Relaxed point defects in Ag2CdSiTe2Se2 (C2)

Each is one defect in a periodic cell, named by the atoms that it adds and removes. Nearby atoms may have rearranged, and its site needn't be the most stable one. Unless it was free, the lattice is the bulk crystal's, which may come from another functional.

One interstitial Cd atom (Ag12Cd7Se12Si6Te12, charge +2), loosely relaxed in r2SCAN+rVV10:
49
Lattice="-4.2161 9.0667 -5.4836 4.2161 9.0667 5.4836 5.1084 0 -10.8671" pbc="T T T"
Se 1.367 10.358 -14.21
Si -0.352 9.123 -13.366
Ag 2.538 5.899 -12.444
Ag 2.466 11.904 -12.439
Te 0.535 7.643 -11.572
Cd 5.099 9.237 -10.757
Te 2.906 4.708 -9.949
Te 2.914 10.833 -9.941
Ag 1.008 8.939 -9.217
Se 5.574 13.639 -8.865
Se 5.673 7.411 -8.829
Se -1.103 10.5 -8.836
Si 3.786 12.403 -8.165
Si 3.864 6.248 -8.085
Se 2.041 7.425 -7.38
Se 1.962 13.536 -7.409
Ag -0.129 5.931 -7.043
Ag 6.578 8.846 -6.872
Ag -0.115 11.951 -6.932
Te 4.688 10.843 -6.359
Te 4.735 4.709 -6.296
Te -2.053 7.802 -6.309
Cd 2.576 3.159 -5.352
Cd 2.515 9.25 -5.429
Cd 2.574 15.1 -5.289
Cd 7.784 10.837 -4.94
Te 0.485 4.912 -4.535
Te 0.38 10.815 -4.495
Te 7.145 7.755 -4.371
Ag 5.137 5.848 -3.858
Ag -1.558 8.924 -3.857
Ag 5.231 11.696 -3.806
Se 3.223 7.623 -3.423
Se 3.182 13.364 -3.337
Si 1.327 0.19 -2.702
Si 1.432 6.44 -2.705
Si 1.291 12.273 -2.641
Se -0.477 7.514 -1.961
Se -0.547 13.468 -1.988
Se 6.253 10.394 -1.8
Cd -0.388 4.108 -1.363
Ag 4.045 8.958 -1.364
Te 2.221 4.867 -0.891
Te 2.148 10.844 -0.735
Cd -0.04 15.29 -0.095
Te 4.665 7.717 0.985
Ag 2.681 5.873 1.619
Ag 2.65 12.234 1.603
Se 3.594 10.448 3.341

One interstitial Cd atom (Ag12Cd7Se12Si6Te12, charge +1, atomic moments summing to 0.6 μB), loosely relaxed in r2SCAN+rVV10:
49
Lattice="-4.2161 9.0667 -5.4836 4.2161 9.0667 5.4836 5.1084 0 -10.8671" pbc="T T T"
Se 1.368 10.372 -14.211
Si -0.359 9.139 -13.388
Ag 2.442 11.957 -12.454
Ag 2.509 5.876 -12.397
Te 0.53 7.648 -11.592
Cd 5.131 9.182 -10.768
Cd 3.649 1.89 -10.514
Te 2.946 10.797 -10
Te 2.986 4.82 -9.853
Ag 1.038 8.932 -9.23
Se -1.079 10.452 -8.864
Se 5.57 13.598 -8.844
Se 5.667 7.47 -8.739
Si 3.782 12.34 -8.186
Si 3.817 6.341 -7.99
Se 1.943 13.465 -7.442
Se 1.984 7.511 -7.295
Ag -0.126 5.911 -7.02
Ag 6.618 8.982 -6.854
Ag -0.186 11.947 -6.94
Te -2.042 7.774 -6.316
Te 4.622 10.846 -6.312
Te 4.735 4.765 -6.24
Cd 2.6 3.144 -5.358
Cd 2.443 9.31 -5.377
Cd 2.628 15.007 -5.367
Te 0.494 4.872 -4.535
Te 0.309 10.86 -4.47
Te 7.152 7.781 -4.388
Ag -1.585 8.911 -3.857
Ag 5.159 5.903 -3.81
Ag 5.333 11.824 -3.825
Se 3.189 7.63 -3.418
Se 3.185 13.358 -3.33
Si 1.365 0.074 -2.794
Si 1.416 6.414 -2.709
Si 1.278 12.291 -2.635
Se -0.491 7.492 -1.98
Se -0.546 13.504 -1.972
Se 6.249 10.408 -1.823
Cd -0.463 4.045 -1.397
Ag 4.079 8.935 -1.357
Te 2.165 4.853 -0.877
Te 2.15 10.825 -0.763
Cd -0.033 15.286 -0.042
Te 4.72 7.577 0.91
Ag 2.612 5.883 1.631
Ag 2.639 12.162 1.592
Se 3.702 10.356 3.256

One interstitial Si atom (Ag12Cd6Se12Si7Te12, charge +4), loosely relaxed in r2SCAN+rVV10:
49
Lattice="-4.2161 9.0667 -5.4836 4.2161 9.0667 5.4836 5.1084 0 -10.8671" pbc="T T T"
Se 1.545 10.481 -14.335
Ag 2.623 12.12 -12.611
Ag 2.592 5.598 -12.287
Te 0.317 7.76 -11.696
Te 2.978 10.922 -10.152
Te 2.925 4.59 -9.823
Ag 1.199 9.073 -9.265
Se 5.727 7.37 -9.009
Se -1.263 10.491 -9.038
Se 5.543 13.692 -8.788
Si 3.958 0.199 -8.321
Si 3.895 6.272 -8.182
Si 3.825 12.295 -8.203
Se 1.936 13.455 -7.63
Se 2.083 7.473 -7.466
Ag 6.654 8.803 -7.11
Ag -0.015 6.012 -6.981
Ag 0.059 11.855 -6.865
Te 4.731 10.731 -6.43
Te 4.86 4.84 -6.342
Te -1.993 7.85 -6.303
Si 2.555 0.095 -5.435
Cd 2.55 3.726 -5.441
Cd 2.555 9.223 -5.434
Cd 2.553 14.69 -5.435
Te 7.101 7.85 -4.566
Te 0.242 4.843 -4.528
Te 0.377 10.73 -4.438
Ag 5.049 11.858 -4.003
Ag 5.127 6.009 -3.892
Ag -1.549 8.804 -3.758
Se 3.027 7.47 -3.406
Se 3.171 13.456 -3.24
Si 1.213 6.272 -2.688
Si 1.282 12.295 -2.666
Si 1.151 0.199 -2.549
Se -0.437 13.692 -2.082
Se -0.618 7.37 -1.861
Se 6.37 10.489 -1.833
Ag 3.902 9.07 -1.604
Te 2.181 4.587 -1.048
Te 2.129 10.924 -0.717
Cd -0.002 3.139 -0.003
Cd -0.001 9.213 0
Cd 0 15.364 -0.002
Te 4.791 7.76 0.824
Ag 2.514 5.596 1.416
Ag 2.483 12.119 1.743
Se 3.562 10.479 3.464

One interstitial Si atom (Ag12Cd6Se12Si7Te12, charge +2), relaxed in r2SCAN+rVV10:
49
Lattice="-4.2161 9.0667 -5.4836 4.2161 9.0667 5.4836 5.1084 0 -10.8671" pbc="T T T"
Se 1.413 10.494 -14.407
Ag 2.416 12.086 -12.663
Ag 2.417 5.885 -12.337
Te 0.416 7.814 -11.881
Cd 5.069 3.234 -10.863
Cd 4.996 15.167 -10.846
Te 3.063 10.973 -10.184
Te 2.906 4.761 -9.921
Ag 1.583 8.85 -9.589
Si -0.788 7.884 -9.115
Se 5.711 7.413 -8.905
Se -1.231 10.376 -8.91
Se 5.643 13.566 -8.797
Si 3.771 0.298 -8.254
Si 3.88 6.267 -8.153
Si 3.851 12.297 -8.175
Se 1.937 13.427 -7.587
Se 2.087 7.54 -7.434
Ag -0.112 11.833 -7.064
Ag -0.26 6.232 -7.049
Ag 6.614 8.908 -7.015
Te 4.717 4.787 -6.294
Te 4.712 10.822 -6.331
Te -2.262 7.957 -6.186
Cd 2.506 3.198 -5.572
Cd 2.649 14.89 -5.555
Cd 2.581 9.255 -5.359
Te 0.401 4.859 -4.699
Te 0.386 10.832 -4.567
Te 7.111 7.818 -4.549
Ag 5.156 5.985 -3.876
Ag 5.167 11.924 -3.868
Ag -1.499 9.01 -3.727
Se 3.083 7.507 -3.375
Se 3.112 13.492 -3.32
Si 1.266 6.268 -2.77
Si 1.251 12.289 -2.698
Si 1.036 0.308 -2.6
Se -0.537 13.559 -2.085
Se -0.569 7.387 -1.98
Se 6.158 10.464 -1.978
Ag 4.095 8.883 -1.411
Te 2.155 4.677 -1.008
Te 2.155 10.803 -0.867
Cd 0.031 9.153 -0.022
Te 4.711 7.75 1
Ag 2.69 5.851 1.395
Ag 2.665 12.115 1.47
Se 3.483 10.628 3.446

One interstitial Si atom (Ag12Cd6Se12Si7Te12, charge +3, atomic moments summing to 0.6 μB), relaxed in r2SCAN+rVV10:
49
Lattice="-4.2161 9.0667 -5.4836 4.2161 9.0667 5.4836 5.1084 0 -10.8671" pbc="T T T"
Se 1.527 10.514 -14.361
Ag 2.534 12.074 -12.534
Ag 2.576 5.658 -12.346
Te 0.404 7.701 -11.788
Te 2.95 10.873 -10.095
Te 2.914 4.656 -9.861
Ag 1.079 9.003 -9.371
Se 5.705 7.403 -8.981
Se -1.259 10.538 -8.977
Se 5.582 13.606 -8.824
Si 3.949 0.221 -8.311
Si 3.86 6.308 -8.18
Si 3.827 12.284 -8.189
Se 1.944 13.434 -7.579
Se 2.041 7.508 -7.484
Ag 6.684 8.818 -7.08
Ag -0.045 5.992 -7.022
Ag 0 11.841 -6.896
Te 4.733 10.729 -6.411
Te 4.831 4.875 -6.336
Te -2.016 7.831 -6.309
Si 2.553 0.076 -5.434
Cd 2.554 3.628 -5.437
Cd 2.553 9.218 -5.434
Cd 2.554 14.806 -5.434
Te 7.122 7.829 -4.56
Te 0.279 4.873 -4.537
Te 0.374 10.729 -4.459
Ag 5.108 11.843 -3.975
Ag 5.152 5.989 -3.848
Ag -1.579 8.82 -3.791
Se 3.066 7.506 -3.387
Se 3.164 13.435 -3.289
Si 1.247 6.307 -2.691
Si 1.281 12.284 -2.681
Si 1.157 0.221 -2.559
Se -0.474 13.607 -2.046
Se -0.597 7.403 -1.891
Se 6.365 10.537 -1.893
Ag 4.026 9.001 -1.498
Te 2.193 4.655 -1.01
Te 2.156 10.873 -0.773
Cd -0.001 3.205 -0.001
Cd -0.001 9.231 -0.002
Cd -0.001 15.314 -0.001
Te 4.701 7.702 0.918
Ag 2.532 5.658 1.475
Ag 2.575 12.074 1.663
Se 3.579 10.513 3.491

One interstitial Si atom (Ag12Cd6Se12Si7Te12, charge +1, atomic moments summing to 0.5 μB), relaxed in r2SCAN+rVV10:
49
Lattice="-4.2161 9.0667 -5.4836 4.2161 9.0667 5.4836 5.1084 0 -10.8671" pbc="T T T"
Se 1.424 10.476 -14.412
Ag 2.438 12.021 -12.625
Ag 2.33 5.967 -12.298
Te 0.294 7.826 -11.812
Cd 5.033 15.199 -10.879
Cd 5.068 3.276 -10.812
Te 3.175 10.863 -10.219
Te 2.916 4.813 -9.906
Ag 1.483 8.943 -9.508
Si -0.896 7.944 -9.11
Se 5.766 7.387 -8.868
Se -1.253 10.415 -8.892
Se 5.631 13.61 -8.793
Si 3.784 0.269 -8.254
Si 3.873 12.262 -8.237
Si 3.916 6.268 -8.111
Se 1.926 13.326 -7.695
Se 2.145 7.544 -7.415
Ag -0.219 6.264 -7.071
Ag 6.592 8.952 -7.001
Ag -0.117 11.803 -7.008
Te 4.747 4.741 -6.287
Te -2.285 8.009 -6.263
Te 4.703 10.863 -6.318
Cd 2.536 3.146 -5.551
Cd 2.462 14.824 -5.628
Cd 2.608 9.234 -5.366
Te 0.435 4.859 -4.726
Te 7.123 7.808 -4.571
Te 0.414 10.794 -4.534
Ag 5.162 5.992 -3.888
Ag 5.161 11.987 -3.857
Ag -1.505 8.963 -3.771
Se 3.09 7.503 -3.359
Se 3.092 13.522 -3.334
Si 1.281 6.242 -2.774
Si 1.283 12.276 -2.684
Se -0.524 13.518 -2.058
Se -0.568 7.355 -2.003
Se 6.172 10.477 -2.023
Ag 4.151 8.866 -1.409
Te 2.168 4.68 -0.988
Te 2.215 10.792 -0.863
Cd 0.138 9.061 -0.048
Te 4.758 7.674 0.945
Ag 2.725 5.821 1.433
Ag 2.645 12.172 1.454
Si 5.126 9.473 2.838
Se 3.387 10.76 3.508

Se in place of one Ag atom (Ag11Cd6Se13Si6Te12, charge +1), loosely relaxed in r2SCAN+rVV10:
48
Lattice="-4.2161 9.0667 -5.4836 4.2161 9.0667 5.4836 5.1084 0 -10.8671" pbc="T T T"
Se 1.419 10.481 -14.513
Ag 2.389 11.953 -12.602
Ag 2.66 6.494 -12.427
Te 0.42 7.903 -11.803
Cd 5.273 9.475 -10.419
Te 2.95 4.859 -10.154
Te 2.951 10.938 -10.045
Ag 1.065 9.028 -9.34
Se -1.161 10.47 -9.014
Se 5.677 7.418 -8.776
Se 5.616 13.663 -8.653
Si 3.821 0.264 -8.283
Si 3.786 6.255 -8.185
Si 3.797 12.358 -8.124
Se 1.886 7.363 -7.53
Se 1.892 13.418 -7.388
Ag -0.478 6.002 -7.032
Ag -0.094 11.693 -6.986
Ag 6.606 8.98 -6.889
Te 4.651 4.72 -6.372
Te -2.081 8.076 -6.291
Te 4.575 10.769 -6.307
Cd 2.501 3.094 -5.555
Cd 2.455 9.054 -5.53
Cd 2.536 15.208 -5.475
Te 0.372 4.768 -4.662
Te 7.205 7.717 -4.55
Te 0.252 10.626 -4.407
Ag 5.266 12.052 -3.98
Ag 5.327 5.786 -3.914
Se 3.236 7.39 -3.52
Se 3.021 13.437 -3.457
Si 1.543 6.037 -2.856
Se -1.28 8.81 -2.882
Si 1.231 0.196 -2.816
Si 1.215 12.29 -2.65
Se 6.181 10.483 -2.109
Se -0.563 13.525 -1.971
Se 0.068 7.339 -1.617
Ag 4.12 8.896 -1.603
Te 2.223 4.595 -0.888
Te 2.231 10.821 -0.866
Cd -0.104 3.087 -0.175
Cd 0.156 15.28 0.007
Te 4.589 7.746 0.837
Ag 2.672 5.864 1.531
Ag 2.501 12.102 1.562
Se 3.583 10.467 3.286

Se in place of one Si atom (Ag12Cd6Se13Si5Te12, charge +1, atomic moments summing to 0.7 μB), relaxed in r2SCAN+rVV10:
48
Lattice="-4.2161 9.0667 -5.4836 4.2161 9.0667 5.4836 5.1084 0 -10.8671" pbc="T T T"
Se 1.762 10.515 -14.433
Ag 2.569 5.707 -12.406
Ag 2.579 11.885 -12.437
Te 0.707 7.684 -11.758
Cd 4.976 9.238 -10.873
Cd 5.018 15.289 -10.906
Te 2.924 4.696 -9.913
Te 2.854 10.842 -9.923
Ag 0.94 8.827 -9.296
Se 5.632 7.465 -8.925
Se -1.091 10.49 -8.909
Se 5.629 13.565 -8.899
Se 3.834 0.378 -8.151
Si 3.833 6.297 -8.15
Si 3.836 12.36 -8.149
Se 2.036 7.466 -7.377
Se 2.042 13.567 -7.401
Ag -0.083 12.006 -7.059
Ag -0.135 5.982 -6.966
Ag 6.727 8.822 -7.004
Te 4.741 4.692 -6.389
Te -2.125 7.814 -6.35
Te 4.817 10.842 -6.375
Cd 2.504 3.165 -5.439
Cd 2.694 9.238 -5.428
Cd 2.649 15.292 -5.394
Te 0.516 10.866 -4.616
Te 0.384 4.786 -4.548
Te 6.959 7.676 -4.543
Ag -1.294 8.913 -3.975
Ag 5.097 5.702 -3.895
Ag 5.093 11.886 -3.86
Se 3.119 7.431 -3.433
Se 3.115 13.55 -3.375
Si 1.279 0.271 -2.716
Si 1.279 6.271 -2.717
Si 1.28 12.358 -2.718
Se -0.555 13.55 -2.061
Se -0.559 7.433 -2.001
Se 5.903 10.512 -1.864
Ag 3.851 8.91 -1.457
Te 2.173 4.784 -0.888
Te 2.045 10.867 -0.82
Cd 0.052 3.166 0.008
Te 4.682 7.814 0.92
Ag 2.693 5.979 1.53
Ag 2.647 12.003 1.624
Se 3.648 10.489 3.477

Te in place of one Ag atom (Ag11Cd6Se12Si6Te13, charge +3), loosely relaxed in r2SCAN+rVV10:
48
Lattice="-4.2161 9.0667 -5.4836 4.2161 9.0667 5.4836 5.1084 0 -10.8671" pbc="T T T"
Ag 2.568 5.839 -12.546
Ag 2.441 11.741 -12.496
Te 0.682 7.906 -12.009
Cd 5.172 9.235 -10.716
Te 2.845 4.776 -10.03
Te 2.904 10.759 -9.961
Ag 0.984 8.767 -9.408
Se 5.289 1.815 -9.069
Se 5.721 7.392 -8.852
Se -1.039 10.42 -8.9
Se 5.636 13.465 -8.887
Si 3.713 0.312 -8.226
Si 3.876 6.209 -8.211
Si 3.808 12.313 -8.141
Se 2.028 7.368 -7.486
Se 1.988 13.503 -7.397
Ag -0.147 5.859 -6.978
Ag -0.077 11.899 -7.006
Ag 6.444 8.952 -6.932
Te 4.794 4.699 -6.337
Te -2.008 7.856 -6.284
Te 4.636 10.876 -6.222
Cd 2.609 9.049 -5.497
Cd 2.72 15.309 -5.534
Cd 2.629 3.116 -5.41
Te 0.458 4.717 -4.552
Te 7.166 7.809 -4.555
Te 0.365 10.765 -4.521
Ag 5.334 5.821 -3.907
Ag 5.127 11.995 -3.717
Se 3.247 7.417 -3.475
Se 2.991 13.535 -3.425
Te -1.801 9.375 -3.233
Si 1.454 6.215 -2.787
Si 1.312 0.227 -2.718
Si 1.219 12.349 -2.604
Se -0.63 13.495 -1.953
Se -0.341 7.379 -1.9
Se 6.127 10.462 -1.89
Ag 4.033 8.892 -1.506
Te 2.243 4.76 -0.885
Te 2.162 10.833 -0.828
Cd -0.18 3.445 -0.53
Cd 0.038 15.278 0.017
Te 4.748 7.749 0.919
Ag 2.771 5.915 1.575
Ag 2.695 11.954 1.642
Se 3.62 10.36 3.462

Te in place of one Ag atom (Ag11Cd6Se12Si6Te13, charge +1), loosely relaxed in r2SCAN+rVV10:
48
Lattice="-4.2161 9.0667 -5.4836 4.2161 9.0667 5.4836 5.1084 0 -10.8671" pbc="T T T"
Se 1.33 10.597 -14.501
Ag 2.567 6.298 -12.453
Ag 2.455 11.963 -12.54
Te 0.464 7.936 -11.816
Cd 5.215 9.451 -10.543
Te 2.931 4.818 -10.1
Te 2.93 10.936 -9.993
Ag 1.033 9.015 -9.311
Se -1.16 10.491 -9.047
Se 5.677 7.442 -8.816
Se 5.616 13.642 -8.732
Si 3.787 0.285 -8.281
Si 3.809 6.265 -8.193
Si 3.814 12.359 -8.106
Se 1.918 7.377 -7.515
Se 1.921 13.421 -7.362
Ag -0.452 6.05 -7.012
Ag -0.037 11.624 -6.991
Ag 6.591 8.937 -6.893
Te 4.695 4.747 -6.379
Te -2.089 8.113 -6.317
Te 4.632 10.793 -6.289
Cd 2.536 3.133 -5.587
Cd 2.524 9.058 -5.52
Cd 2.575 15.23 -5.483
Te 0.402 4.776 -4.675
Te 7.193 7.719 -4.534
Te 0.313 10.633 -4.409
Ag 5.327 5.758 -3.892
Ag 5.238 12.019 -3.903
Se 3.244 7.377 -3.509
Se 3.046 13.48 -3.441
Si 1.234 0.219 -2.852
Si 1.549 6.027 -2.837
Te -1.492 8.849 -2.821
Si 1.236 12.322 -2.663
Se 6.145 10.445 -2.052
Se -0.552 13.555 -2.004
Se 0.039 7.189 -1.552
Ag 4.028 8.888 -1.573
Te 2.286 4.538 -0.918
Te 2.213 10.859 -0.857
Cd -0.104 3.149 -0.267
Cd 0.144 15.319 -0.03
Te 4.605 7.728 0.833
Ag 2.644 5.857 1.48
Ag 2.567 12.12 1.577
Se 3.567 10.443 3.283

Te in place of one Ag atom (Ag11Cd6Se12Si6Te13, charge +2, atomic moments summing to 0.7 μB), loosely relaxed in r2SCAN+rVV10:
48
Lattice="-4.2161 9.0667 -5.4836 4.2161 9.0667 5.4836 5.1084 0 -10.8671" pbc="T T T"
Ag 2.548 5.857 -12.535
Ag 2.54 11.815 -12.428
Te 0.667 7.906 -11.974
Cd 5.19 9.298 -10.634
Te 2.888 4.766 -10.039
Te 2.899 10.778 -9.902
Ag 0.95 8.797 -9.384
Se 5.355 1.786 -8.998
Se -1.086 10.449 -8.966
Se 5.612 13.501 -8.886
Se 5.719 7.395 -8.827
Si 3.748 0.319 -8.23
Si 3.866 6.212 -8.195
Si 3.808 12.322 -8.115
Se 1.985 7.337 -7.502
Se 1.973 13.482 -7.362
Ag -0.321 5.949 -7.012
Ag -0.069 11.82 -7.015
Ag 6.507 8.929 -6.902
Te 4.79 4.724 -6.325
Te -2.035 7.984 -6.306
Te 4.64 10.835 -6.24
Cd 2.61 3.146 -5.473
Cd 2.575 9.037 -5.538
Cd 2.717 15.296 -5.503
Te 0.448 4.769 -4.628
Te 7.18 7.785 -4.523
Te 0.329 10.72 -4.49
Ag 5.316 5.823 -3.862
Ag 5.192 11.96 -3.776
Se 3.22 7.424 -3.486
Se 3.03 13.483 -3.456
Te -1.705 9.304 -3.029
Si 1.283 0.211 -2.792
Si 1.449 6.183 -2.806
Si 1.224 12.351 -2.641
Se -0.589 13.552 -1.986
Se 6.134 10.446 -1.911
Se -0.277 7.315 -1.763
Ag 4.003 8.908 -1.53
Te 2.232 4.692 -0.924
Te 2.158 10.851 -0.848
Cd -0.146 3.29 -0.445
Cd 0.09 15.334 -0.015
Te 4.715 7.734 0.851
Ag 2.739 5.898 1.501
Ag 2.687 12.042 1.59
Se 3.586 10.374 3.347

Te in place of one Cd atom (Ag12Cd5Se12Si6Te13, charge +1, atomic moments summing to 0.7 μB), loosely relaxed in r2SCAN+rVV10:
48
Lattice="-4.2161 9.0667 -5.4836 4.2161 9.0667 5.4836 5.1084 0 -10.8671" pbc="T T T"
Se 1.291 10.55 -14.276
Ag 2.51 5.981 -12.768
Ag 2.569 11.802 -12.428
Te 0.464 7.669 -11.77
Te 4.516 3.608 -11.321
Cd 5.081 15.254 -10.85
Cd 5.113 9.087 -10.813
Te 2.932 10.67 -9.959
Te 2.764 5.346 -9.904
Ag 1 8.747 -9.307
Se -1.053 10.395 -8.914
Se 5.599 13.404 -8.926
Se 5.747 7.473 -8.737
Si 3.836 0.194 -8.057
Si 3.805 12.212 -8.141
Si 3.902 6.404 -7.914
Se 1.93 13.35 -7.459
Se 2.077 7.592 -7.222
Ag -0.076 5.992 -7.079
Ag -0.358 11.97 -6.954
Ag 6.769 8.991 -6.882
Te 4.798 4.703 -6.304
Te -2.054 7.775 -6.331
Te 4.8 10.85 -6.241
Cd 2.628 3.097 -5.425
Cd 2.63 14.96 -5.441
Cd 2.639 9.328 -5.234
Te 0.467 4.786 -4.653
Te 7.168 7.795 -4.456
Te 0.384 10.853 -4.546
Ag 5.301 5.838 -3.868
Ag -1.741 9.137 -3.936
Ag 5.558 12.105 -3.899
Se 3.193 7.427 -3.366
Se 3.186 13.384 -3.34
Si 1.25 6.371 -2.852
Si 1.35 0.05 -2.839
Si 1.284 12.282 -2.667
Se -0.545 7.579 -2.153
Se 6.211 10.5 -1.961
Se -0.546 13.478 -1.969
Ag 4.133 8.966 -1.462
Te 1.861 4.821 -0.867
Te 2.115 10.745 -0.847
Te 4.732 7.573 0.817
Ag 2.727 12.017 1.506
Ag 2.695 5.858 1.602
Se 3.763 10.337 3.224

Te in place of one Si atom (Ag12Cd6Se12Si5Te13, charge +2), relaxed in r2SCAN+rVV10:
48
Lattice="-4.2161 9.0667 -5.4836 4.2161 9.0667 5.4836 5.1084 0 -10.8671" pbc="T T T"
Se 1.784 10.562 -14.485
Ag 2.696 5.586 -12.434
Ag 2.635 11.836 -12.445
Te 0.807 7.547 -11.723
Cd 4.95 9.283 -10.884
Cd 5.005 15.246 -10.949
Te 2.873 4.725 -9.863
Te 2.818 10.864 -9.91
Ag 0.911 8.813 -9.318
Se 5.619 7.516 -8.943
Se -1.085 10.484 -8.9
Se 5.629 13.566 -8.921
Te 3.83 0.282 -8.16
Si 3.831 6.361 -8.15
Si 3.841 12.373 -8.147
Se 2.042 7.516 -7.358
Se 2.056 13.575 -7.374
Ag -0.093 12.049 -7.085
Ag -0.117 6.033 -6.954
Ag 6.762 8.793 -6.975
Te 4.787 4.717 -6.443
Te 4.859 10.856 -6.388
Te -2.155 7.806 -6.337
Cd 2.556 3.226 -5.379
Cd 2.727 9.277 -5.419
Cd 2.66 15.264 -5.343
Te 0.396 4.804 -4.553
Te 6.846 7.513 -4.582
Te 0.533 10.89 -4.638
Ag -1.249 8.929 -4.001
Ag 4.964 5.553 -3.864
Ag 5.049 11.829 -3.85
Se 3.129 7.439 -3.432
Se 3.139 13.548 -3.335
Si 1.276 0.264 -2.712
Si 1.278 6.298 -2.718
Si 1.283 12.366 -2.724
Se -0.572 13.549 -2.11
Se -0.565 7.45 -2.004
Se 5.878 10.548 -1.807
Ag 3.8 8.923 -1.436
Te 2.159 4.802 -0.886
Te 2.034 10.895 -0.804
Cd -0.006 3.235 -0.049
Te 4.704 7.811 0.909
Ag 2.665 6.03 1.515
Ag 2.671 12.031 1.649
Se 3.636 10.479 3.481

Te in place of one Si atom (Ag12Cd6Se12Si5Te13, charge +1, atomic moments summing to 0.7 μB), relaxed in r2SCAN+rVV10:
48
Lattice="-4.2161 9.0667 -5.4836 4.2161 9.0667 5.4836 5.1084 0 -10.8671" pbc="T T T"
Se 1.932 10.561 -14.543
Ag 2.645 5.653 -12.422
Ag 2.594 11.863 -12.443
Te 0.734 7.645 -11.774
Cd 4.937 9.257 -10.867
Cd 5.009 15.272 -10.916
Te 2.921 4.671 -9.913
Te 2.818 10.856 -9.911
Ag 0.951 8.778 -9.319
Se 5.611 7.47 -8.931
Se -1.078 10.472 -8.903
Se 5.625 13.567 -8.905
Te 3.829 0.481 -8.159
Si 3.832 6.273 -8.152
Si 3.838 12.366 -8.148
Se 2.052 7.468 -7.371
Se 2.055 13.577 -7.394
Ag -0.099 12.05 -7.091
Ag -0.122 5.995 -6.968
Ag 6.715 8.767 -6.976
Te 4.744 4.666 -6.396
Te -2.139 7.79 -6.358
Te 4.851 10.85 -6.385
Cd 2.507 3.19 -5.385
Cd 2.729 9.253 -5.435
Cd 2.662 15.278 -5.378
Te 0.561 10.9 -4.649
Te 0.382 4.814 -4.543
Te 6.924 7.622 -4.53
Ag -1.174 8.888 -4.046
Ag 5.008 5.631 -3.879
Ag 5.091 11.857 -3.852
Se 3.118 7.45 -3.43
Se 3.132 13.547 -3.359
Si 1.279 0.268 -2.715
Si 1.277 6.296 -2.717
Si 1.282 12.368 -2.719
Se -0.563 13.552 -2.08
Se -0.56 7.456 -2.006
Se 5.735 10.556 -1.747
Ag 3.732 8.879 -1.389
Te 2.173 4.813 -0.891
Te 1.999 10.897 -0.789
Cd 0.05 3.188 -0.044
Te 4.697 7.791 0.928
Ag 2.676 5.999 1.532
Ag 2.67 12.033 1.654
Se 3.634 10.466 3.478

Ag in place of one Se atom (Ag13Cd6Se11Si6Te12, charge +1), relaxed in r2SCAN+rVV10:
48
Lattice="-4.2161 9.0667 -5.4836 4.2161 9.0667 5.4836 5.1084 0 -10.8671" pbc="T T T"
Ag 1.62 10.52 -14.381
Ag 2.427 5.877 -12.465
Ag 2.679 12.078 -12.311
Te 0.506 7.792 -11.853
Cd 5.072 9.192 -10.843
Cd 5.034 15.232 -10.791
Te 2.914 4.742 -10.006
Te 2.886 10.757 -9.941
Ag 0.963 8.792 -9.356
Se -1.093 10.44 -8.875
Se 5.657 13.453 -8.871
Se 5.64 7.461 -8.837
Si 3.831 0.273 -8.193
Si 3.824 6.245 -8.174
Si 3.818 12.309 -8.144
Se 2.036 13.587 -7.479
Se 2.001 7.408 -7.421
Ag -0.038 12.035 -7.146
Ag -0.222 6.016 -6.913
Ag 6.604 8.899 -6.893
Te 4.702 4.62 -6.42
Te 4.684 10.817 -6.288
Te -2.16 7.873 -6.214
Cd 2.526 3.076 -5.421
Cd 2.534 9.182 -5.427
Cd 2.588 15.261 -5.39
Te 0.412 4.744 -4.559
Te 0.418 10.967 -4.615
Te 7.097 7.768 -4.465
Ag 5.149 5.784 -3.997
Ag -1.215 8.965 -3.914
Ag 5.185 11.927 -3.819
Se 3.12 7.43 -3.431
Se 3.146 13.553 -3.359
Si 1.263 0.257 -2.67
Si 1.286 6.247 -2.725
Si 1.318 12.361 -2.681
Se -0.484 13.631 -2.083
Se -0.546 7.421 -1.985
Se 6.181 10.442 -1.953
Ag 4.057 8.912 -1.532
Te 2.181 4.752 -0.885
Te 2.122 10.798 -0.868
Cd -0.054 3.251 -0.132
Te 4.648 7.834 0.944
Ag 2.657 6.003 1.492
Ag 2.688 11.938 1.575
Se 3.617 10.464 3.506

Ag in place of one Se atom (Ag13Cd6Se11Si6Te12, charge +3), loosely relaxed in r2SCAN+rVV10:
48
Lattice="-4.2161 9.0667 -5.4836 4.2161 9.0667 5.4836 5.1084 0 -10.8671" pbc="T T T"
Ag 0.798 9.236 -15.743
Ag 2.547 5.886 -12.424
Ag 2.881 12.498 -11.927
Te 0.616 7.81 -11.849
Cd 5.085 9.259 -10.878
Cd 5.052 15.03 -10.806
Te 2.844 4.737 -9.955
Te 2.915 10.789 -9.889
Ag 0.948 8.859 -9.351
Se 5.586 7.505 -8.86
Se -1.078 10.492 -8.832
Se 5.727 13.446 -8.795
Si 3.787 6.287 -8.171
Si 3.892 12.283 -8.089
Se 1.969 7.455 -7.426
Se 2.149 13.619 -7.394
Ag 0.005 12.181 -7.161
Ag -0.153 5.964 -6.862
Ag 6.555 8.716 -6.783
Te 4.633 4.58 -6.474
Te 4.793 10.804 -6.257
Te -2.189 7.84 -6.241
Cd 2.6 9.204 -5.463
Cd 2.496 3.07 -5.383
Cd 2.695 15.302 -5.314
Te 0.488 10.967 -4.681
Te 0.39 4.736 -4.512
Te 6.933 7.407 -4.422
Ag -1.209 8.987 -3.999
Ag 4.942 5.444 -3.889
Ag 5.16 11.871 -3.777
Se 3.171 7.435 -3.483
Se 3.211 13.573 -3.341
Si 1.31 6.319 -2.757
Si 1.302 0.249 -2.721
Si 7.868 9.07 -2.685
Si 1.357 12.368 -2.747
Se -0.406 13.742 -2.253
Se -0.531 7.498 -2.023
Se 6.183 10.395 -1.953
Ag 3.996 8.972 -1.585
Te 2.178 4.824 -0.919
Te 2.133 10.871 -0.861
Cd -0.235 3.572 -0.545
Te 4.704 7.872 0.855
Ag 2.609 6.138 1.415
Ag 2.714 11.903 1.656
Se 3.607 10.367 3.57
